Relaxed structures: ZrNI on MoTeSe

In the stack, the two sheets are strained by up to about 3% to share a cell.

The stack (I14Mo9N14Se9Te9Zr14), relaxed in r2SCAN+rVV10:
69
Lattice="10.0685 0 0 -5.0343 8.7196 0 0 0 28.0732" pbc="T T F"
Te -0.002 1.94 6.973
Te 3.356 1.939 6.975
Te 6.712 1.937 6.975
Te -1.676 4.845 6.975
Te 1.677 4.843 6.975
Te 5.036 4.842 6.974
Te 3.354 7.748 6.972
Te -3.354 7.752 6.971
Te 0.001 7.75 6.975
Mo 10.066 0.001 8.847
Mo 3.358 0.003 8.853
Mo 1.675 2.906 8.855
Mo 5.035 2.906 8.856
Mo 8.387 2.908 8.855
Mo -3.353 5.815 8.851
Mo 0.002 5.814 8.857
Mo 3.357 5.808 8.852
Mo 1.678 8.718 8.854
Se -0.008 1.935 10.48
Se 3.352 1.94 10.487
Se 6.712 1.934 10.489
Se -1.677 4.849 10.488
Se 1.68 4.841 10.489
Se 5.041 4.845 10.481
Se 3.358 7.743 10.475
Se -3.357 7.757 10.472
Se 0 7.752 10.488
I 4.628 0.998 14.159
I 1.037 2.248 14.166
I 7.501 3.492 14.159
I 3.897 4.738 14.165
I 0.308 5.982 14.157
I -3.286 7.22 14.178
I 3.187 8.484 14.173
Zr 2.467 0.586 16.346
Zr 8.94 1.831 16.345
Zr 5.344 3.076 16.345
Zr 1.748 4.321 16.344
Zr -1.847 5.567 16.345
Zr 4.625 6.814 16.347
Zr 1.029 8.06 16.345
N 0.311 0.171 16.738
N 6.782 1.418 16.739
N 3.188 2.66 16.739
N -0.409 3.908 16.737
N 6.063 5.15 16.738
N 2.467 6.399 16.737
N -1.127 7.645 16.738
N 2.467 0.585 18.454
N 8.94 1.831 18.453
N 5.344 3.076 18.454
N 1.749 4.322 18.453
N -1.847 5.568 18.453
N 4.625 6.814 18.454
N 1.03 8.06 18.454
Zr 0.31 0.169 18.846
Zr 6.782 1.416 18.845
Zr 3.188 2.661 18.845
Zr -0.408 3.907 18.844
Zr 6.064 5.152 18.844
Zr 2.466 6.398 18.844
Zr -1.128 7.644 18.845
I 4.625 1 21.027
I 1.029 2.246 21.027
I 7.502 3.492 21.027
I 3.906 4.738 21.027
I 0.31 5.983 21.026
I -3.286 7.228 21.027
I 3.187 8.474 21.027
